Relaxed crystal structures

Sr4MgTe5 (I4), relaxed in r2SCAN:
{"group": "I4", "cell": {"a": 10.345, "c": 6.685}, "sites": [["Mg", "2a", 0, 0, 0.04], ["Te", "2a", 0, 0, 0.4692], ["Sr", "8c", 0.2001, 0.4054, -0.0137], ["Te", "8c", 0.2817, 0.0935, -0.0144]]}

Mg2CdZnTe4 (I-4), relaxed in r2SCAN:
{"group": "I-4", "cell": {"a": 6.407, "c": 12.808}, "sites": [["Mg", "2a", 0, 0, 0], ["Mg", "2c", 0, 0.5, 0.25], ["Cd", "2b", 0, 0, 0.5], ["Zn", "2d", 0, 0.5, 0.75], ["Te", "8g", 0.2624, 0.244, 0.3698]]}

MgTe (Pm-3n), relaxed in r2SCAN:
{"group": "Pm-3n", "cell": {"a": 7.944}, "sites": [["Mg", "6c", 0.25, 0, 0.5], ["Te", "6d", 0.25, 0.5, 0]]}

MgP2 (Pna21), relaxed in r2SCAN:
{"group": "Pna2_1", "cell": {"a": 9.825, "b": 5.369, "c": 5.239}, "sites": [["Mg", "4a", 0.148, 0.1015, 0.2606], ["P", "4a", 0.122, 0.446, 0.6035], ["P", "4a", 0.9952, 0.2726, 0.9043]]}

MgZnP4 (P41), relaxed in LAK:
{"group": "P4_1", "cell": {"a": 5.225, "c": 19.127}, "sites": [["Mg", "4a", 0.8613, 0.8624, 0.051], ["Zn", "4a", 0.6656, 0.3671, 0.1998], ["P", "4a", 0.2077, 0.2086, 0.0635], ["P", "4a", 0.0342, 0.5096, 0.1292], ["P", "4a", 0.3326, 0.7005, 0.1887], ["P", "4a", 0.4976, 1.0218, 0.1265]]}

MgP2 (P41212), relaxed in r2SCAN:
{"group": "P4_12_12", "cell": {"a": 5.303, "c": 19.618}, "sites": [["Mg", "8b", 0.8537, 0.3745, 0.0509], ["P", "8b", 0.1962, 0.7199, 0.0639], ["P", "8b", 0.0222, 1.0191, 0.1271]]}
